Relaxed point defects in GaScO3 (C2/m)

Each is one defect in a periodic cell, named by the atoms that it adds and removes. Nearby atoms may have rearranged, and its site needn't be the most stable one. Unless it was free, the lattice is the bulk crystal's, which may come from another functional.

Sc in place of one O atom (Ga18O53Sc19, charge +5), loosely relaxed in r2SCAN:
90
Lattice="0 9.5 0 7.6822 4.75 -5.7966 -11.5198 0 -5.8343" pbc="T T T"
O -3.966 6.196 -10.398
O -3.963 12.808 -10.398
O -3.897 9.501 -10.288
Ga -3.014 7.845 -9.988
Ga -3.014 11.157 -9.988
O -0.098 6.315 -9.327
O -6.311 7.94 -9.253
O -6.311 11.059 -9.252
O -0.096 12.684 -9.327
O -5.978 4.749 -9.248
Ga -3.983 4.753 -9.191
O 0.025 9.499 -9.228
O -2.627 7.853 -8.202
O -2.627 11.148 -8.202
O -2.612 4.751 -8.058
Ga 0.356 6.393 -7.567
Ga 0.357 12.61 -7.566
O 1.252 4.752 -7.454
Ga -5.796 7.936 -7.474
Ga 0.595 9.501 -7.485
Ga -5.798 11.062 -7.474
Ga -5.99 4.748 -7.36
O -4.932 3.21 -7.272
O -4.93 6.288 -7.274
O 1.492 7.859 -7.268
O 1.492 11.144 -7.268
Sc -9.024 1.782 -7.17
Sc -9.023 7.719 -7.168
O -4.864 9.499 -7.196
Sc -2.792 9.501 -6.983
Sc 3.548 7.939 -6.907
Sc 3.547 11.059 -6.905
Sc -2.865 3.146 -6.809
Sc -9.337 4.75 -6.825
Sc -2.864 6.354 -6.809
Sc 2.958 4.75 -6.566
O -7.182 1.539 -6.194
O -0.838 3.16 -6.175
O 5.579 4.75 -6.241
O -0.838 6.341 -6.176
O 5.618 7.871 -6.194
O -7.18 7.958 -6.195
O -0.759 9.5 -6.214
O 5.618 11.13 -6.194
O -7.285 4.75 -6.133
O -9.356 3.103 -5.488
O -9.355 6.398 -5.488
O 3.397 6.367 -5.39
O -2.943 7.95 -5.392
O 3.462 9.499 -5.428
O -2.943 11.05 -5.392
O 3.398 12.634 -5.389
O -2.97 4.75 -5.346
Sc -7.353 3.165 -4.676
Sc -0.964 4.75 -4.669
O 1.234 4.751 -4.674
Sc -7.353 6.334 -4.676
Sc 5.358 6.426 -4.688
Sc -0.867 7.915 -4.737
Sc 5.571 9.5 -4.72
Sc -0.867 11.085 -4.737
Sc 5.359 12.573 -4.687
Sc -7.14 9.5 -4.649
O -5.263 3.147 -4.347
O -5.263 6.351 -4.347
O 1.179 7.942 -4.341
O -5.203 9.499 -4.344
O 1.18 11.059 -4.339
Ga -4.292 1.603 -4.143
Ga 2.02 3.162 -4.107
Ga -4.333 4.749 -4.105
Ga 2.021 6.34 -4.107
Ga -4.293 7.896 -4.144
Ga 2.148 9.5 -4.087
O -1.19 3.133 -3.439
O -1.191 6.367 -3.44
O -1.194 9.499 -3.448
O 2.76 3.342 -2.452
O 2.761 6.16 -2.451
O -3.76 1.396 -2.316
O -3.822 4.75 -2.344
O -3.763 8.101 -2.316
Ga -2.494 9.497 -2.279
O 2.641 9.5 -2.29
Ga -0.693 3.141 -1.679
Ga -0.693 6.361 -1.68
O 0.22 4.751 -1.513
O 0.434 1.689 -1.407
O 0.435 7.813 -1.407
Sc -0.1 9.501 -0.521

Sc in place of one O atom (Ga18O53Sc19, charge -1), loosely relaxed in r2SCAN:
90
Lattice="0 9.5 0 7.6822 4.75 -5.7966 -11.5198 0 -5.8343" pbc="T T T"
O -3.953 6.326 -10.2
O -3.959 9.498 -10.151
O -3.95 12.671 -10.201
Ga -2.993 4.75 -9.967
Ga -3.014 7.911 -9.954
Ga -3.014 11.085 -9.954
O -6.356 4.747 -9.275
O 0.143 6.349 -9.313
O -6.335 7.919 -9.253
O -0.015 9.5 -9.313
O -6.331 11.079 -9.253
O 0.146 12.649 -9.315
O -2.52 4.75 -8.188
O -2.518 7.907 -8.188
O -2.519 11.096 -8.187
Ga 1.216 6.366 -7.758
Ga 1.224 12.635 -7.761
Ga -5.849 4.749 -7.516
Ga -5.844 7.92 -7.5
Ga 0.49 9.501 -7.532
Ga -5.844 11.079 -7.5
O 1.684 8.129 -7.373
O 1.69 10.868 -7.378
O -4.92 3.164 -7.254
O -4.921 6.336 -7.257
O -4.9 9.5 -7.243
Sc -9.232 1.58 -7.061
Sc -9.233 7.92 -7.058
Sc -9.247 4.749 -7.023
Sc 3.703 11.06 -6.953
Sc -2.846 3.174 -6.912
Sc -2.846 6.328 -6.915
Sc 3.697 7.937 -6.949
Sc -2.829 9.5 -6.943
Sc 3.378 4.748 -6.654
O -7.237 1.587 -6.281
O -7.226 4.749 -6.268
O -7.238 7.913 -6.281
O 5.539 4.75 -6.193
O -0.804 9.502 -6.203
O 5.68 7.938 -6.125
O 5.684 11.055 -6.127
O -1.061 3.24 -5.923
Sc 0.235 4.749 -5.947
O -1.054 6.267 -5.938
O -9.408 3.151 -5.507
O -9.408 6.346 -5.506
O -9.37 9.5 -5.497
O 3.486 9.5 -5.481
O -3.274 4.754 -5.448
O 3.566 6.504 -5.426
O -3.019 7.957 -5.444
O -3.017 11.043 -5.441
O 3.58 12.486 -5.431
Sc -7.415 3.157 -4.777
Sc -7.416 6.342 -4.778
Sc -7.376 9.5 -4.772
Sc 5.497 6.344 -4.674
Sc -0.944 7.891 -4.676
Sc 5.494 9.499 -4.656
Sc -0.943 11.11 -4.672
Sc 5.503 12.652 -4.676
O -5.323 9.501 -4.469
O -5.363 3.109 -4.426
O -5.364 6.389 -4.429
O 1.125 7.889 -4.445
O 1.126 11.113 -4.448
Ga 2.035 3.323 -4.294
Ga 2.022 6.176 -4.282
Ga 2.072 9.501 -4.251
Ga -4.344 1.554 -4.189
Ga -4.347 7.944 -4.194
Ga -4.616 4.75 -4.149
Sc -1.777 4.754 -4.013
O 0.312 4.779 -3.981
O -1.288 9.499 -3.443
O -1.541 2.923 -3.181
O -1.557 6.587 -3.18
O -3.567 4.745 -2.591
O 2.48 3.193 -2.471
O 2.484 6.307 -2.467
O 2.583 9.5 -2.469
O -4.14 1.51 -2.363
O -4.148 7.99 -2.366
Ga -0.81 9.5 -1.688
Ga -0.655 3.125 -1.592
Ga -0.654 6.373 -1.599
O 0.23 1.524 -1.4
O 0.23 7.975 -1.402
O 0.197 4.75 -1.322

Sc in place of one O atom (Ga18O53Sc19, charge -3), loosely relaxed in r2SCAN:
90
Lattice="0 9.5 0 7.6822 4.75 -5.7966 -11.5198 0 -5.8343" pbc="T T T"
O -3.936 6.333 -10.252
O -3.918 9.514 -10.154
O -3.908 12.671 -10.222
Ga -2.984 4.763 -9.973
Ga -3.011 7.915 -9.964
Ga -2.976 11.091 -9.951
O -6.313 4.765 -9.3
O 0.202 6.333 -9.26
O -6.284 7.946 -9.283
O 0.063 9.507 -9.299
O -6.282 11.065 -9.283
O 0.021 12.657 -9.345
O -2.561 4.751 -8.192
O -2.511 7.902 -8.193
O -2.499 11.092 -8.182
Ga 0.901 12.655 -7.663
Ga 1.234 6.33 -7.624
Ga -5.841 4.765 -7.534
Ga -5.832 7.938 -7.518
Ga 0.549 9.485 -7.486
Ga -5.856 11.065 -7.515
O 1.763 8.13 -7.39
O 1.65 10.941 -7.394
O -4.949 3.159 -7.288
O -4.918 6.352 -7.278
O -4.879 9.508 -7.251
Sc -9.237 1.628 -7.062
Sc -9.197 4.793 -7.057
Sc 3.859 7.872 -7.103
Sc -9.2 7.975 -7.068
Sc 3.678 11.074 -6.958
Sc -2.89 3.167 -6.915
Sc -2.83 6.327 -6.896
Sc -2.788 9.498 -6.904
Sc 3.383 4.683 -6.602
O -7.223 1.599 -6.266
O -7.212 7.943 -6.28
O -7.186 4.756 -6.249
O 5.579 4.773 -6.2
O 5.791 7.961 -6.17
O -0.787 9.505 -6.209
O 5.732 11.076 -6.172
O -1.206 3.281 -5.872
O -1.074 6.214 -5.918
Sc 0.291 4.739 -5.702
O -9.378 3.173 -5.492
O -3.387 4.773 -5.48
O -9.386 6.366 -5.512
O 3.572 6.499 -5.467
O -9.362 9.547 -5.5
O 3.576 9.482 -5.538
O -3.003 7.946 -5.428
O -3.036 11.018 -5.444
O 3.667 12.445 -5.423
Sc -7.418 6.359 -4.786
Sc -7.357 9.513 -4.76
Sc -7.405 3.139 -4.737
Sc 5.488 6.371 -4.72
Sc -0.861 7.861 -4.683
Sc 5.552 9.502 -4.734
Sc 5.544 12.653 -4.694
O -5.317 9.483 -4.484
O 1.176 11.079 -4.482
Sc -0.921 11.246 -4.532
O -5.353 3.099 -4.444
O -5.391 6.465 -4.437
O 1.152 8.126 -4.408
Ga 2.033 3.318 -4.301
Ga 1.893 6.319 -4.265
Ga 2.207 9.587 -4.258
Ga -4.332 1.546 -4.165
Ga -4.735 4.791 -4.177
Ga -4.311 7.967 -4.138
Sc -1.954 4.623 -4.012
O -0.096 3.752 -3.706
O -1.333 9.493 -3.474
O -1.437 6.443 -3.245
O -2.187 2.773 -2.988
O -3.662 4.859 -2.647
O 2.571 3.209 -2.459
O 2.696 9.565 -2.451
O 2.594 6.393 -2.43
O -4.36 1.39 -2.338
O -4.002 8.008 -2.338
Ga -0.641 3.218 -1.854
Ga -0.812 9.54 -1.734
O 0.225 1.59 -1.563
Ga -0.6 6.397 -1.628
O 0.252 8.026 -1.439
O 0.271 4.804 -1.314

Sc in place of one O atom (Ga18O53Sc19, charge +2, atomic moments summing to 0.8 μB), loosely relaxed in r2SCAN:
90
Lattice="0 9.5 0 7.6822 4.75 -5.7966 -11.5198 0 -5.8343" pbc="T T T"
O -4.043 6.342 -10.174
O -4.04 9.5 -10.242
O -4.042 12.658 -10.174
Ga -3.112 4.75 -9.914
Ga -3.094 7.922 -9.917
Ga -3.093 11.079 -9.917
O -6.385 4.749 -9.329
O -0.069 6.345 -9.265
O -6.435 7.916 -9.295
O -0.102 9.499 -9.267
O -6.436 11.081 -9.294
O -0.074 12.652 -9.265
O -2.629 4.749 -8.149
O -2.656 7.925 -8.138
O -2.656 11.075 -8.138
Ga -5.967 4.749 -7.528
Ga 0.502 6.207 -7.495
Ga -5.923 7.909 -7.526
Ga 0.435 9.501 -7.523
Ga -5.923 11.088 -7.524
Ga 0.499 12.795 -7.496
O -5.006 3.173 -7.224
O -5.006 6.325 -7.224
O 1.384 7.935 -7.246
O -4.995 9.498 -7.239
O 1.384 11.068 -7.247
Sc -9.225 1.658 -6.861
Sc -2.946 3.172 -6.915
Sc -9.316 4.749 -6.875
Sc -2.945 6.326 -6.915
Sc -9.225 7.84 -6.862
Sc 3.405 7.924 -6.88
Sc -2.945 9.499 -6.895
Sc 3.407 11.073 -6.88
Sc 2.653 4.746 -6.533
O 5.804 4.749 -6.35
O -7.25 1.571 -6.209
O -0.916 3.169 -6.201
O -7.277 4.749 -6.208
O -0.915 6.327 -6.201
O -7.25 7.926 -6.209
O 5.499 7.911 -6.228
O -0.887 9.499 -6.196
O 5.499 11.088 -6.228
O -9.429 3.177 -5.407
O -3.036 4.749 -5.398
O -9.429 6.321 -5.408
O 3.37 6.342 -5.395
O -9.482 9.499 -5.449
O 3.343 9.499 -5.405
O 3.369 12.654 -5.394
O -3.039 7.957 -5.32
O -3.039 11.043 -5.32
Sc -0.915 7.862 -4.831
Sc -0.914 11.134 -4.832
Sc -7.403 3.18 -4.686
Sc -1.02 4.748 -4.727
Sc -7.402 6.319 -4.686
Sc 5.449 6.339 -4.734
Sc -7.467 9.499 -4.688
Sc 5.42 9.499 -4.717
Sc 5.449 12.658 -4.734
O 1.22 4.75 -4.647
O 1.101 7.891 -4.402
O -5.402 9.499 -4.366
O 1.1 11.109 -4.402
O -5.344 3.201 -4.345
O -5.342 6.3 -4.342
Ga -4.502 1.601 -4.184
Ga -4.499 7.9 -4.18
Ga 1.989 9.5 -4.154
Ga 2.065 3.142 -4.056
Ga -4.349 4.75 -4.098
Ga 2.066 6.358 -4.058
O -1.28 3.131 -3.468
O -1.279 6.363 -3.469
O -1.007 9.497 -3.388
O -4.033 1.436 -2.326
O 2.583 3.197 -2.33
O -3.865 4.749 -2.331
O 2.582 6.301 -2.332
O -4.027 8.069 -2.322
Sc -2.654 9.506 -2.336
O 2.087 9.5 -2.303
Ga -0.824 3.196 -1.691
Ga -0.824 6.301 -1.691
Ga -0.058 9.498 -1.706
O 0.162 4.748 -1.509
O 0.249 1.743 -1.336
O 0.25 7.753 -1.336

Sc in place of one O atom (Ga18O53Sc19, charge +4, atomic moments summing to 0.5 μB), loosely relaxed in r2SCAN:
90
Lattice="0 9.5 0 7.6822 4.75 -5.7966 -11.5198 0 -5.8343" pbc="T T T"
O -3.983 6.22 -10.364
O -3.98 12.78 -10.363
O -3.902 9.5 -10.275
Ga -3.004 7.85 -9.982
Ga -3.003 11.15 -9.982
O -0.099 6.331 -9.314
O -6.288 7.934 -9.267
O -6.287 11.065 -9.267
O -0.099 12.67 -9.315
O -5.979 4.749 -9.249
Ga -3.969 4.751 -9.193
O 0.032 9.5 -9.229
O -2.622 7.855 -8.191
O -2.621 11.146 -8.19
O -2.607 4.75 -8.048
Ga 0.364 6.395 -7.562
Ga 0.364 12.609 -7.563
Ga -5.795 7.931 -7.486
Ga 0.592 9.501 -7.488
Ga -5.797 11.068 -7.485
Ga -5.985 4.749 -7.368
O 1.249 4.752 -7.417
O -4.922 3.214 -7.272
O -4.921 6.285 -7.275
O 1.497 7.863 -7.272
O 1.496 11.139 -7.272
O -4.865 9.5 -7.212
Sc -9.037 1.696 -7.119
Sc -9.037 7.806 -7.118
Sc -2.801 9.5 -6.977
Sc -9.318 4.751 -6.851
Sc 3.557 7.936 -6.92
Sc 3.555 11.063 -6.919
Sc -2.867 3.144 -6.802
Sc -2.867 6.356 -6.802
Sc 2.962 4.75 -6.547
O -7.153 1.568 -6.198
O -0.839 3.155 -6.176
O 5.598 4.749 -6.218
O -0.839 6.345 -6.176
O -7.152 7.931 -6.198
O 5.616 7.874 -6.207
O -0.764 9.5 -6.219
O 5.616 11.126 -6.208
O -7.271 4.751 -6.135
O -9.351 3.122 -5.474
O -9.351 6.379 -5.474
O 3.465 9.5 -5.461
O 3.395 6.375 -5.385
O -2.965 7.955 -5.387
O -2.964 11.046 -5.386
O 3.396 12.627 -5.385
O -2.964 4.75 -5.346
Sc -7.354 3.166 -4.685
Sc -0.948 4.75 -4.674
Sc -7.353 6.334 -4.684
Sc 5.373 6.42 -4.705
Sc -0.879 7.916 -4.734
Sc -7.278 9.5 -4.688
Sc 5.571 9.5 -4.722
Sc -0.879 11.084 -4.733
Sc 5.374 12.58 -4.705
O 1.246 4.751 -4.642
O 1.166 7.94 -4.377
O -5.286 9.499 -4.354
O 1.168 11.062 -4.376
O -5.259 3.148 -4.341
O -5.259 6.35 -4.342
Ga -4.331 1.572 -4.144
Ga 2.032 3.149 -4.08
Ga -4.329 4.749 -4.109
Ga 2.03 6.355 -4.08
Ga -4.332 7.926 -4.146
Ga 2.143 9.5 -4.133
O -1.224 9.5 -3.47
O -1.197 3.14 -3.447
O -1.198 6.36 -3.447
O 2.75 3.302 -2.423
O -3.812 4.75 -2.353
O 2.749 6.201 -2.423
O 2.723 9.501 -2.392
O -3.762 1.382 -2.316
O -3.766 8.114 -2.317
Ga -2.47 9.496 -2.244
Ga -0.688 3.141 -1.686
Ga -0.688 6.361 -1.687
O 0.221 4.751 -1.512
O 0.412 1.686 -1.432
O 0.412 7.816 -1.431
Sc 0.009 9.501 -0.467

Sc in place of one O atom (Ga18O53Sc19, charge -2, atomic moments summing to 0.8 μB), loosely relaxed in r2SCAN:
90
Lattice="0 9.5 0 7.6822 4.75 -5.7966 -11.5198 0 -5.8343" pbc="T T T"
O -3.939 6.323 -10.241
O -3.938 9.499 -10.203
O -3.929 12.676 -10.211
Ga -2.98 4.758 -9.973
Ga -3.019 7.909 -9.956
Ga -3.007 11.081 -9.974
O -6.326 4.772 -9.279
O 0.203 6.338 -9.26
O -6.292 7.924 -9.251
O 0.031 9.504 -9.303
O -6.304 11.084 -9.256
O 0.006 12.65 -9.338
O -2.533 4.775 -8.189
O -2.526 7.886 -8.178
O -2.549 11.05 -8.21
Ga 0.857 12.645 -7.652
Ga 1.222 6.372 -7.626
Ga -5.834 4.744 -7.519
Ga -5.818 7.921 -7.492
Ga 0.538 9.493 -7.503
Ga -5.833 11.077 -7.497
O 1.782 8.164 -7.411
O 1.619 10.958 -7.38
O -4.894 3.16 -7.284
O -4.903 6.328 -7.235
O -4.876 9.503 -7.246
Sc 3.859 7.9 -7.107
Sc -9.191 7.964 -7.063
Sc -9.237 1.612 -7.048
Sc -2.795 3.149 -6.972
Sc -9.221 4.784 -7.044
Sc -2.84 6.319 -6.87
Sc -2.795 9.491 -6.909
Sc 3.619 11.096 -6.917
Sc 3.37 4.69 -6.68
O -0.83 3.013 -6.382
O -7.222 1.599 -6.267
O -7.202 4.748 -6.257
O -7.211 7.93 -6.269
O 5.561 4.773 -6.211
O -0.788 9.46 -6.214
O 5.767 7.968 -6.121
O 5.691 11.085 -6.121
Sc 0.242 4.727 -5.739
O -1.145 6.145 -5.738
O -9.393 3.17 -5.494
O -9.406 6.355 -5.526
O 3.579 6.493 -5.477
O -9.352 9.541 -5.494
O 3.547 9.478 -5.517
O -3.271 4.676 -5.43
O -3.01 7.958 -5.415
O -2.965 11.093 -5.442
O 3.59 12.515 -5.39
Sc -7.42 6.352 -4.778
Sc -7.416 3.141 -4.741
Sc 5.499 6.365 -4.71
Sc -0.895 7.931 -4.663
Sc -7.346 9.513 -4.745
Sc 5.51 9.5 -4.683
Sc 5.513 12.668 -4.669
Sc -0.896 11.29 -4.624
O -5.358 3.099 -4.461
O -5.29 9.493 -4.496
O 1.184 11.057 -4.483
O -5.373 6.434 -4.443
O 1.152 7.999 -4.421
Ga 2.007 3.294 -4.264
Ga 2.022 6.263 -4.299
Ga 2.163 9.521 -4.252
Ga -4.312 1.564 -4.193
Ga -4.698 4.763 -4.192
Ga -4.323 7.959 -4.117
O -0.179 3.744 -3.923
Sc -1.95 4.816 -3.876
O -1.274 9.576 -3.487
O -1.397 6.585 -3.16
O -2.186 2.867 -2.945
O -3.676 4.923 -2.619
O 2.525 3.208 -2.455
O 2.659 9.544 -2.455
O -4.37 1.417 -2.359
O 2.564 6.369 -2.448
O -3.901 7.994 -2.341
Ga -0.696 3.196 -1.8
Ga -0.81 9.557 -1.726
O 0.221 1.611 -1.543
Ga -0.612 6.448 -1.527
O 0.226 4.799 -1.436
O 0.264 8.059 -1.389

Ga in place of one O atom (Ga19O53Sc18, charge +1), loosely relaxed in r2SCAN:
90
Lattice="0 9.5 0 7.6822 4.75 -5.7966 -11.5198 0 -5.8343" pbc="T T T"
O -4.08 6.369 -10.352
O -4.083 12.62 -10.355
Ga -3.139 4.743 -10.15
O -4.005 9.496 -10.152
Ga -3.086 7.886 -9.956
Ga -3.087 11.106 -9.955
O -6.382 7.92 -9.262
O -6.383 11.072 -9.263
O -6.4 4.746 -9.25
O -0.125 6.183 -9.222
O -0.033 9.498 -9.235
O -0.128 12.813 -9.221
Ga -1.463 4.746 -8.506
O -2.586 7.845 -8.166
O -2.588 11.149 -8.165
Ga -5.924 4.749 -7.485
Ga -5.845 7.893 -7.523
Ga 0.485 9.498 -7.463
Ga -5.845 11.103 -7.524
Ga 0.486 6.313 -7.404
Ga 0.49 12.682 -7.404
O -4.897 3.201 -7.267
O -4.897 6.296 -7.266
O 1.43 7.901 -7.284
O 1.431 11.094 -7.286
O 1.469 4.748 -7.191
O -4.934 9.498 -7.205
Sc -9.27 1.584 -7.012
Sc -9.27 7.912 -7.011
Sc -2.843 9.497 -6.955
Sc -9.293 4.748 -6.927
Sc 3.534 4.748 -6.904
Sc 3.51 7.915 -6.91
Sc 3.511 11.08 -6.911
Sc -2.891 3.1 -6.742
Sc -2.89 6.396 -6.744
O -7.195 1.633 -6.233
O -7.233 4.748 -6.155
O 5.553 4.747 -6.172
O -7.195 7.862 -6.23
O 5.537 7.919 -6.185
O -0.848 9.497 -6.172
O 5.537 11.075 -6.185
O -0.809 3.086 -6.067
O -0.809 6.408 -6.063
O -9.345 9.499 -5.642
O -9.403 3.144 -5.434
O -3.05 4.747 -5.407
O 3.37 6.332 -5.425
O -9.403 6.351 -5.434
O -3.022 7.938 -5.402
O 3.396 9.498 -5.442
O -3.022 11.057 -5.402
O 3.369 12.663 -5.427
Sc -7.277 9.499 -4.937
Sc -7.418 3.16 -4.688
Sc -7.417 6.335 -4.688
Sc 5.39 6.333 -4.685
Sc 5.448 9.497 -4.7
Sc 5.388 12.66 -4.685
Sc -0.963 4.748 -4.642
Sc -0.945 7.927 -4.617
Sc -0.943 11.067 -4.618
O -5.337 3.14 -4.403
O 1.084 4.747 -4.369
O -5.337 6.356 -4.402
O 1.114 7.92 -4.384
O -5.31 9.498 -4.373
O 1.115 11.075 -4.384
Ga 2.075 9.497 -4.152
Ga -4.362 1.577 -4.103
Ga 2.045 3.172 -4.128
Ga -4.421 4.748 -4.121
Ga 2.045 6.324 -4.128
Ga -4.363 7.92 -4.104
O -1.302 3.17 -3.404
O -1.303 6.324 -3.403
O -1.325 9.498 -3.399
O -3.855 1.583 -2.36
O 2.568 3.202 -2.375
O -3.905 4.747 -2.376
O 2.566 6.295 -2.374
O -3.855 7.914 -2.361
O 2.613 9.498 -2.414
Ga -0.784 9.498 -1.651
Ga -0.785 3.161 -1.645
Ga -0.784 6.335 -1.644
O 0.188 1.579 -1.476
O 0.188 7.917 -1.476
O 0.165 4.748 -1.38

Ga in place of one O atom (Ga19O53Sc18, charge +3), loosely relaxed in r2SCAN:
90
Lattice="0 9.5 0 7.6822 4.75 -5.7966 -11.5198 0 -5.8343" pbc="T T T"
Ga -3.723 4.734 -11.1
O -4.094 6.305 -10.165
O -4.1 12.673 -10.16
O -4.003 9.493 -10.14
Ga -3.099 7.87 -9.939
Ga -3.096 11.115 -9.937
O -0.117 6.164 -9.254
O -0.114 12.831 -9.255
O -6.514 4.747 -9.215
O -6.42 7.956 -9.223
O 0.001 9.497 -9.247
O -6.423 11.036 -9.22
Ga -1.674 4.75 -9.068
O -2.597 7.864 -8.166
O -2.594 11.128 -8.164
Ga -5.945 4.748 -7.479
Ga 0.512 6.316 -7.476
Ga -5.852 7.906 -7.498
Ga 0.537 9.498 -7.492
Ga -5.852 11.091 -7.497
Ga 0.514 12.681 -7.477
O 1.454 7.888 -7.27
O 1.455 11.107 -7.272
O -4.94 3.196 -7.239
O 1.484 4.749 -7.25
O -4.941 6.301 -7.239
O -4.955 9.498 -7.129
Sc -9.223 1.605 -6.955
Sc -9.219 7.893 -6.955
Sc -2.849 9.497 -6.955
Sc -9.324 4.748 -6.885
Sc 3.496 4.747 -6.859
Sc 3.54 7.92 -6.89
Sc 3.539 11.074 -6.891
Sc -2.927 3.103 -6.81
Sc -2.93 6.391 -6.81
O -7.209 1.596 -6.197
O -0.848 3.196 -6.206
O -0.849 6.3 -6.204
O -7.208 7.899 -6.199
O -0.821 9.497 -6.233
O -7.253 4.748 -6.144
O 5.737 4.747 -6.062
O 5.567 7.895 -6.146
O 5.565 11.102 -6.145
O -9.418 3.125 -5.415
O -3.04 4.746 -5.432
O 3.374 6.323 -5.399
O -9.418 6.37 -5.415
O -2.983 7.899 -5.43
O 3.415 9.497 -5.416
O -2.983 11.094 -5.431
O 3.372 12.672 -5.4
O -9.481 9.496 -5.33
Sc -7.044 9.497 -4.884
Sc -0.891 7.901 -4.764
Sc -0.891 11.096 -4.766
Sc -7.388 3.166 -4.684
Sc -7.387 6.33 -4.683
Sc 5.472 9.497 -4.701
Sc -0.975 4.749 -4.633
Sc 5.334 6.368 -4.585
Sc 5.329 12.624 -4.582
O -5.303 3.115 -4.352
O 1.084 4.749 -4.397
O -5.302 6.375 -4.353
O 1.13 7.938 -4.354
O 1.13 11.059 -4.358
O -5.163 9.496 -4.293
Ga -4.235 1.603 -4.056
Ga 2.027 3.174 -4.111
Ga -4.399 4.745 -4.121
Ga 2.028 6.322 -4.111
Ga -4.235 7.887 -4.055
Ga 2.116 9.499 -4.098
O -1.373 9.499 -3.573
O -1.196 3.114 -3.414
O -1.194 6.384 -3.41
O -3.854 4.747 -2.37
O -3.732 1.564 -2.304
O 2.49 3.178 -2.334
O 2.49 6.32 -2.333
O -3.733 7.93 -2.304
O 2.577 9.499 -2.318
Ga -0.94 9.506 -1.863
Ga -0.769 3.135 -1.626
Ga -0.768 6.37 -1.622
O 0.145 4.752 -1.364
O 0.152 1.46 -1.301
O 0.151 8.05 -1.291

Ga in place of one O atom (Ga19O53Sc18, charge +5), loosely relaxed in r2SCAN:
90
Lattice="0 9.5 0 7.6822 4.75 -5.7966 -11.5198 0 -5.8343" pbc="T T T"
O -3.965 6.16 -10.416
O -3.961 12.847 -10.418
O -3.896 9.503 -10.276
Ga -3.02 7.839 -9.989
Ga -3.018 11.167 -9.988
O -0.101 6.317 -9.326
O -6.292 7.931 -9.259
O -6.291 11.068 -9.258
O -0.1 12.683 -9.326
O -5.991 4.749 -9.24
Ga -3.989 4.755 -9.179
O 0.027 9.5 -9.241
O -2.642 7.845 -8.203
O -2.642 11.158 -8.203
O -2.616 4.751 -8.048
Ga 0.354 6.395 -7.566
Ga 0.354 12.61 -7.565
O 1.252 4.753 -7.456
Ga -5.813 7.936 -7.473
Ga 0.598 9.501 -7.498
Ga -5.814 11.062 -7.471
Ga -5.992 4.748 -7.353
O -4.938 3.21 -7.268
O -4.936 6.287 -7.272
O 1.498 7.858 -7.274
O 1.497 11.146 -7.274
Sc -9.072 1.729 -7.152
Sc -9.072 7.77 -7.152
O -4.879 9.499 -7.188
Sc -2.805 9.501 -6.988
Sc 3.559 7.939 -6.912
Sc 3.557 11.06 -6.91
Sc -2.868 3.151 -6.799
Sc -9.343 4.75 -6.829
Sc -2.867 6.351 -6.8
Sc 2.965 4.75 -6.597
O -7.203 1.535 -6.197
O -0.839 3.168 -6.173
O 5.646 4.749 -6.224
O -0.839 6.333 -6.174
O 5.627 7.861 -6.19
O -7.201 7.962 -6.198
O -0.763 9.5 -6.239
O 5.626 11.138 -6.189
O -7.298 4.751 -6.139
O -9.377 3.094 -5.495
O -9.376 6.407 -5.495
O 3.404 6.355 -5.396
O -2.945 7.947 -5.398
O 3.478 9.5 -5.443
O -2.945 11.055 -5.397
O 3.403 12.647 -5.393
O -2.967 4.751 -5.328
Sc -0.86 7.919 -4.752
Sc -0.86 11.08 -4.753
Sc -7.362 3.16 -4.686
O 1.227 4.751 -4.669
Sc -7.362 6.34 -4.686
Sc 5.363 6.419 -4.693
Sc 5.578 9.5 -4.718
Sc 5.362 12.581 -4.692
Sc -0.959 4.75 -4.645
Sc -7.141 9.5 -4.647
O 1.185 7.948 -4.355
O 1.185 11.052 -4.354
O -5.265 3.139 -4.342
O -5.265 6.361 -4.344
O -5.203 9.5 -4.331
Ga -4.28 1.597 -4.133
Ga 2.016 3.159 -4.12
Ga -4.347 4.751 -4.104
Ga 2.018 6.343 -4.12
Ga -4.28 7.902 -4.134
Ga 2.163 9.5 -4.104
O -1.228 9.5 -3.511
O -1.138 3.115 -3.421
O -1.14 6.383 -3.421
O 2.686 3.305 -2.433
O 2.688 6.195 -2.434
O -3.727 1.388 -2.308
O -3.816 4.751 -2.349
O -3.731 8.11 -2.307
Ga -2.434 9.498 -2.255
O 2.714 9.5 -2.337
Ga -0.672 3.093 -1.653
Ga -0.673 6.401 -1.653
O 0.201 4.748 -1.479
O 0.381 1.533 -1.365
O 0.381 7.96 -1.368
Ga -0.144 9.495 -0.438
